Relaxed structures: RbNaTiF6

Films of RbNaTiF6 with (110) faces were cut to different thicknesses. Each has the bulk's composition, and bare surfaces. Indices refer to the conventional cell of the ordered crystal (F-43m). The in-plane lattice was held at the bulk's, and all atoms relaxed.

The (110) surface of RbNaTiF6 (F-43m), 6.0 Å film, relaxed in PBE (Quantum ESPRESSO):
18
Lattice="6.014 0 0 0 8.505 0 0 0 18.6903" pbc="T T F"
F 1.362 2.109 6.579
F 4.652 2.109 6.579
Rb 3.007 0.133 7.764
F 0 0.184 7.767
Ti 0 2.16 7.788
F 0 4.042 7.919
Na 0 6.373 8.113
F 1.295 2.076 9.232
F 4.719 2.076 9.232
F 1.712 6.328 9.458
F 4.302 6.328 9.458
Na 3.007 2.12 10.577
F 3.007 8.295 10.771
Rb 0 4.385 10.927
F 3.007 4.437 10.923
Ti 3.007 6.413 10.902
F 1.645 6.362 12.111
F 4.369 6.362 12.111

The (110) surface of RbNaTiF6 (F-43m), 9.0 Å film, relaxed in PBE (Quantum ESPRESSO):
27
Lattice="6.014 0 0 0 8.505 0 0 0 21.6985" pbc="T T F"
F 1.343 2.116 6.517
F 4.671 2.116 6.517
F 0 0.175 7.732
Rb 3.007 0.246 7.752
Ti 0 2.155 7.752
F 0 4.048 7.892
Na 0 6.361 8.08
F 1.326 2.073 9.163
F 4.688 2.073 9.163
F 1.685 6.381 9.498
F 4.329 6.381 9.498
Na 3.007 2.109 10.849
Rb 0 4.043 10.849
F 3.007 4.501 10.849
Ti 3.007 6.387 10.849
F 3.007 8.261 10.849
F 1.685 6.381 12.2
F 4.329 6.381 12.2
F 1.326 2.073 12.536
F 4.688 2.073 12.536
Na 0 6.361 13.618
F 0 4.048 13.807
Rb 3.007 0.246 13.947
Ti 0 2.155 13.947
F 0 0.175 13.966
F 1.343 2.116 15.181
F 4.671 2.116 15.181

The (110) surface of RbNaTiF6 (F-43m), 12.0 Å film, relaxed in PBE (Quantum ESPRESSO):
36
Lattice="6.014 0 0 0 8.505 0 0 0 24.7066" pbc="T T F"
F 1.346 2.128 6.544
F 4.668 2.128 6.544
F 0 0.188 7.746
Rb 3.007 0.24 7.764
Ti 0 2.166 7.774
F 0 4.057 7.908
Na 0 6.376 8.058
F 1.321 2.082 9.191
F 4.693 2.082 9.191
F 1.699 6.38 9.452
F 4.315 6.38 9.452
Na 3.007 2.108 10.814
Rb 0 4.154 10.849
F 3.007 4.482 10.818
Ti 3.007 6.371 10.827
F 3.007 8.254 10.843
F 1.655 6.359 12.137
F 4.359 6.359 12.137
F 1.352 2.106 12.569
F 4.662 2.106 12.569
F 0 0.229 13.888
Ti 0 2.118 13.88
F 0 4.001 13.864
Na 0 6.36 13.893
Rb 3.007 8.407 13.858
F 1.308 2.127 15.255
F 4.706 2.127 15.255
F 1.686 6.334 15.516
F 4.328 6.334 15.516
Na 3.007 2.124 16.649
F 3.007 8.31 16.798
Rb 0 4.493 16.943
Ti 3.007 6.418 16.932
F 3.007 4.441 16.96
F 1.661 6.38 18.163
F 4.353 6.38 18.163
